Relaxed structures: Mg3Y3CuGe2

Films of Mg3Y3CuGe2 with (10-10) faces were cut to different thicknesses. Each has the bulk's composition, and bare surfaces. Indices refer to the conventional cell of the ordered crystal (P-62m). The in-plane lattice was held at the bulk's, and all atoms relaxed.

Mg3Y3CuGe2 (P-62m), relaxed in r2SCAN+D3(BJ):
{"group": "P-62m", "cell": {"a": 7.173, "c": 4.258}, "sites": [["Cu", "1a", 0, 0, 0], ["Ge", "2d", "1/3", "2/3", 0.5], ["Mg", "3g", 0, 0.7593, 0.5], ["Y", "3f", 0, 0.4137, 0]]}

The (10-10) surface of Mg3Y3CuGe2 (P-62m), 6.2 Å film, relaxed in r2SCAN:
9
Lattice="4.2821 0 0 0 7.2199 0 0 0 18.1371" pbc="T T F"
Y 0 1.892 6.562
Ge 2.141 0.104 7.023
Mg 2.141 4.582 7.464
Mg 2.141 1.927 9.069
Cu 0 3.557 9.069
Y 0 6.629 9.069
Mg 2.141 4.582 10.673
Ge 2.141 0.104 11.114
Y 0 1.892 11.575

The (10-10) surface of Mg3Y3CuGe2 (P-62m), 6.2 Å film, relaxed in PBEsol:
9
Lattice="4.231 0 0 0 7.1684 0 0 0 18.1371" pbc="T T F"
Y 0 1.895 6.591
Ge 2.116 0.105 7.03
Mg 2.116 4.539 7.468
Mg 2.116 1.906 9.069
Cu 0 3.534 9.069
Y 0 6.572 9.069
Mg 2.116 4.539 10.669
Ge 2.116 0.105 11.107
Y 0 1.895 11.546

The (10-10) surface of Mg3Y3CuGe2 (P-62m), 6.2 Å film, relaxed in r2SCAN+D3(BJ):
9
Lattice="4.2586 0 0 0 7.1727 0 0 0 18.1371" pbc="T T F"
Y 0 1.889 6.555
Ge 2.129 0.1 7.023
Mg 2.129 4.549 7.461
Mg 2.129 1.913 9.069
Cu 0 3.533 9.069
Y 0 6.582 9.069
Mg 2.129 4.549 10.676
Ge 2.129 0.1 11.114
Y 0 1.889 11.582

The (10-10) surface of Mg3Y3CuGe2 (P-62m), 12.4 Å film, relaxed in r2SCAN:
18
Lattice="4.2821 0 0 0 7.2199 0 0 0 24.3451" pbc="T T F"
Y 0 1.864 6.548
Ge 2.141 0.069 7.034
Mg 2.141 4.527 7.393
Mg 2.141 1.906 9.036
Cu 0 3.586 8.994
Y 0 6.603 9.02
Mg 2.141 4.518 10.522
Ge 2.141 0.031 11.164
Y 0 2.166 11.617
Y 0 5.776 12.728
Ge 2.141 3.641 13.181
Mg 2.141 0.908 13.823
Y 0 2.993 15.325
Mg 2.141 5.516 15.309
Cu 0 7.196 15.352
Mg 2.141 0.917 16.953
Ge 2.141 3.679 17.311
Y 0 5.473 17.797

The (10-10) surface of Mg3Y3CuGe2 (P-62m), 12.4 Å film, relaxed in PBEsol:
18
Lattice="4.231 0 0 0 7.1684 0 0 0 24.3451" pbc="T T F"
Y 0 1.867 6.6
Ge 2.116 0.074 7.062
Mg 2.116 4.495 7.423
Cu 0 3.562 9.021
Y 0 6.551 9.048
Mg 2.116 1.884 9.073
Mg 2.116 4.481 10.537
Ge 2.116 0.028 11.167
Y 0 2.147 11.624
Y 0 5.731 12.721
Ge 2.116 3.612 13.179
Mg 2.116 0.897 13.808
Y 0 2.967 15.297
Mg 2.116 5.468 15.272
Cu 0 7.146 15.324
Mg 2.116 0.911 16.922
Ge 2.116 3.659 17.283
Y 0 5.451 17.745

The (10-10) surface of Mg3Y3CuGe2 (P-62m), 12.4 Å film, relaxed in r2SCAN+D3(BJ):
18
Lattice="4.2586 0 0 0 7.1727 0 0 0 24.3451" pbc="T T F"
Y 0 1.861 6.559
Ge 2.129 0.066 7.047
Mg 2.129 4.497 7.409
Mg 2.129 1.892 9.05
Cu 0 3.563 9.014
Y 0 6.558 9.034
Mg 2.129 4.487 10.532
Ge 2.129 0.031 11.166
Y 0 2.15 11.622
Y 0 5.736 12.723
Ge 2.129 3.617 13.179
Mg 2.129 0.901 13.814
Y 0 2.972 15.312
Mg 2.129 5.479 15.295
Cu 0 7.149 15.331
Mg 2.129 0.911 16.936
Ge 2.129 3.652 17.298
Y 0 5.447 17.786

The (10-10) surface of Mg3Y3CuGe2 (P-62m), 18.6 Å film, relaxed in r2SCAN:
27
Lattice="4.2821 0 0 0 7.2199 0 0 0 30.5531" pbc="T T F"
Y 0 1.855 6.525
Ge 2.141 0.054 7.011
Mg 2.141 4.505 7.357
Mg 2.141 1.893 9.012
Cu 0 3.571 8.98
Y 0 6.587 8.988
Mg 2.141 4.5 10.492
Ge 2.141 0.016 11.133
Y 0 2.146 11.593
Y 0 5.758 12.682
Ge 2.141 3.64 13.186
Mg 2.141 0.903 13.768
Cu 0 0.032 15.277
Y 0 3.021 15.277
Mg 2.141 5.511 15.277
Mg 2.141 0.903 16.785
Ge 2.141 3.64 17.367
Y 0 5.758 17.872
Y 0 2.146 18.96
Ge 2.141 0.016 19.42
Mg 2.141 4.5 20.061
Mg 2.141 1.893 21.541
Cu 0 3.571 21.573
Y 0 6.587 21.565
Mg 2.141 4.505 23.196
Ge 2.141 0.054 23.542
Y 0 1.855 24.028

The (10-10) surface of Mg3Y3CuGe2 (P-62m), 18.6 Å film, relaxed in PBEsol:
27
Lattice="4.231 0 0 0 7.1684 0 0 0 30.5531" pbc="T T F"
Y 0 1.857 6.6
Ge 2.116 0.06 7.062
Mg 2.116 4.474 7.412
Cu 0 3.547 9.028
Y 0 6.538 9.04
Mg 2.116 1.872 9.071
Mg 2.116 4.466 10.53
Ge 2.116 0.015 11.159
Y 0 2.129 11.625
Y 0 5.713 12.702
Ge 2.116 3.613 13.201
Mg 2.116 0.895 13.777
Cu 0 0.03 15.277
Y 0 2.997 15.277
Mg 2.116 5.467 15.277
Mg 2.116 0.895 16.777
Ge 2.116 3.613 17.352
Y 0 5.713 17.851
Y 0 2.129 18.928
Ge 2.116 0.015 19.394
Mg 2.116 4.466 20.023
Mg 2.116 1.872 21.482
Cu 0 3.547 21.525
Y 0 6.538 21.513
Mg 2.116 4.474 23.141
Ge 2.116 0.06 23.491
Y 0 1.857 23.953

The (10-10) surface of Mg3Y3CuGe2 (P-62m), 18.6 Å film, relaxed in r2SCAN+D3(BJ):
27
Lattice="4.2586 0 0 0 7.1727 0 0 0 30.5531" pbc="T T F"
Y 0 1.852 6.556
Ge 2.129 0.051 7.043
Mg 2.129 4.476 7.394
Mg 2.129 1.879 9.045
Cu 0 3.548 9.02
Y 0 6.544 9.022
Mg 2.129 4.471 10.521
Ge 2.129 0.017 11.155
Y 0 2.13 11.618
Y 0 5.718 12.697
Ge 2.129 3.616 13.199
Mg 2.129 0.896 13.777
Cu 0 0.03 15.277
Y 0 3 15.277
Mg 2.129 5.474 15.277
Mg 2.129 0.896 16.776
Ge 2.129 3.616 17.354
Y 0 5.718 17.856
Y 0 2.13 18.935
Ge 2.129 0.017 19.398
Mg 2.129 4.471 20.032
Mg 2.129 1.879 21.508
Cu 0 3.548 21.533
Y 0 6.544 21.531
Mg 2.129 4.476 23.159
Ge 2.129 0.051 23.51
Y 0 1.852 23.997
